Relaxed point defects in SrWO4 (I41/a)

Each is one defect in a periodic cell, named by the atoms that it adds and removes. Nearby atoms may have rearranged, and its site needn't be the most stable one. Unless it was free, the lattice is the bulk crystal's, which may come from another functional.

One O vacancy (O39Sr10W10), relaxed in r2SCAN+U:
59
Lattice="-8.1537 -2.7179 5.9568 -8.1537 -2.7179 -5.9568 2.7179 -8.1537 -5.9568" pbc="T T T"
W -5.524 -9.45 -10.386
O -6.116 -10.911 -9.547
O -8.911 -10.755 -8.421
O -7.452 -8.168 -8.342
Sr -10.864 -12.194 -7.458
W -8.183 -9.484 -7.394
W -2.721 -9.511 -7.435
Sr -5.446 -6.795 -7.44
O -3.997 -8.732 -6.453
O -6.882 -10.264 -6.447
O -9.479 -8.75 -6.405
O -6.895 -4.756 -6.411
O -9.448 -11.469 -5.442
O -6.897 -7.553 -5.444
O -1.448 -7.551 -5.446
O -9.438 -6.013 -5.431
O -4.02 -6.021 -5.434
Sr -5.441 -9.499 -4.458
W -2.727 -6.787 -4.462
Sr -10.896 -9.52 -4.436
W -8.171 -6.796 -4.443
Sr -5.448 -4.112 -4.401
O -12.741 -10.979 -3.472
O -7.377 -10.966 -3.48
O -8.945 -8.073 -3.465
O -3.481 -8.073 -3.477
O -1.967 -5.513 -3.468
O -3.494 -2.647 -3.465
O -7.392 -5.535 -3.447
O -10.077 -10.969 -2.463
O -6.219 -8.053 -2.478
O -0.763 -2.639 -2.468
O -11.669 -8.056 -2.447
O -10.135 -5.515 -2.441
O -4.67 -5.536 -2.444
O -6.191 -2.655 -2.449
Sr -8.168 -9.503 -1.49
W -10.912 -6.781 -1.451
W -5.451 -6.806 -1.457
Sr -8.169 -4.067 -1.485
Sr -2.725 -4.074 -1.463
O -9.64 -7.562 -0.471
O -4.159 -7.588 -0.493
O -12.204 -6.012 -0.473
O -6.718 -6.004 -0.481
O -4.175 -2.127 -0.477
O -1.318 -0.589 -0.524
O -6.706 -8.708 0.405
O -9.623 -4.857 0.505
O -4.177 -4.848 0.523
O -6.731 -3.298 0.527
Sr -8.157 -6.807 1.495
W -10.886 -4.085 1.503
W -5.45 -4.067 1.506
Sr -2.718 -1.35 1.5
O -6.224 -5.333 2.503
O -4.681 -2.788 2.491
O -7.395 -2.753 3.524
W -8.177 -4.057 4.469
